Relaxed crystal structures

Cs2UO2Br4 (P21/c), relaxed in r2SCAN+rVV10:
{"group": "P2_1/c", "cell": {"a": 6.372, "b": 9.68, "c": 9.862, "beta": 104.24}, "sites": [["Cs", "4e", 0.3258, 0.1186, 0.6628], ["U", "2a", 0, 0, 0], ["O", "4e", 0.2134, 0.1002, 0.963], ["Br", "4e", 0.1571, 0.0602, 0.2869], ["Br", "4e", 0.2576, 0.7404, 0.5279]]}

Cs2AuO2Br (Cmcm), relaxed in r2SCAN+rVV10:
{"group": "Cmcm", "cell": {"a": 10.473, "b": 9.576, "c": 6.124}, "sites": [["Cs", "8g", 0.1853, 0.1689, 0.25], ["Au", "4c", 0, 0.5006, 0.25], ["O", "8e", 0.3743, 0, 0], ["Br", "4c", 0, 0.8573, 0.25]]}

Cs2AuO2Br (Cmcm), relaxed in r2SCAN+rVV10:
{"group": "Cmcm", "cell": {"a": 10.502, "b": 10.111, "c": 5.91}, "sites": [["Cs", "8g", 0.1885, 0.1538, 0.25], ["Au", "4b", 0, 0.5, 0], ["O", "8g", 0.3777, 0.9506, 0.25], ["Br", "4c", 0, 0.8482, 0.25]]}

CsHgOBr (Cmcm), relaxed in r2SCAN+rVV10:
{"group": "Cmcm", "cell": {"a": 5.223, "b": 13.288, "c": 6.621}, "sites": [["Hg", "4a", 0, 0, 0], ["O", "4c", 0, 0.0868, 0.25], ["Br", "4c", 0, 0.3924, 0.25], ["Cs", "4c", 0, 0.6958, 0.25]]}

CsHgOBr (Pnma), relaxed in r2SCAN+rVV10:
{"group": "Pnma", "cell": {"a": 6.632, "b": 5.357, "c": 12.644}, "sites": [["Cs", "4c", 0.1926, 0.25, 0.0524], ["Hg", "4c", 0.104, 0.25, 0.7481], ["O", "4c", 0.3568, 0.25, 0.6589], ["Br", "4c", 0.1851, 0.25, 0.3586]]}

Cs2HgOBr2 (C2/m), relaxed in r2SCAN+rVV10:
{"group": "C2/m", "cell": {"a": 21.963, "b": 5.462, "c": 6.656, "beta": 99.79}, "sites": [["Hg", "2a", 0, 0, 0], ["Hg", "2c", 0, 0, 0.5], ["O", "4i", 0.0526, 0, 0.2796], ["Cs", "4i", 0.6177, 0, 0.2954], ["Br", "4i", 0.5626, 0, 0.7726], ["Br", "4i", 0.2281, 0, 0.2641], ["Cs", "4i", 0.1719, 0, 0.7419]]}

Cs2AuOBr (C2221), relaxed in r2SCAN+rVV10:
{"group": "C222_1", "cell": {"a": 9.958, "b": 10.018, "c": 6.27}, "sites": [["Cs", "8c", 0.1923, 0.1611, 0.2471], ["Au", "4b", 0, 0.492, 0.25], ["O", "4a", 0.3729, 0, 0], ["Br", "4b", 0, 0.8605, 0.25]]}

CsAuBr2 (C2/c), relaxed in r2SCAN+rVV10:
{"group": "C2/c", "cell": {"a": 8.25, "b": 12.228, "c": 6.098, "beta": 109.06}, "sites": [["Au", "4a", 0, 0, 0], ["Cs", "4e", 0, 0.3477, 0.25], ["Br", "8f", 0.2537, 0.114, 0.1463]]}
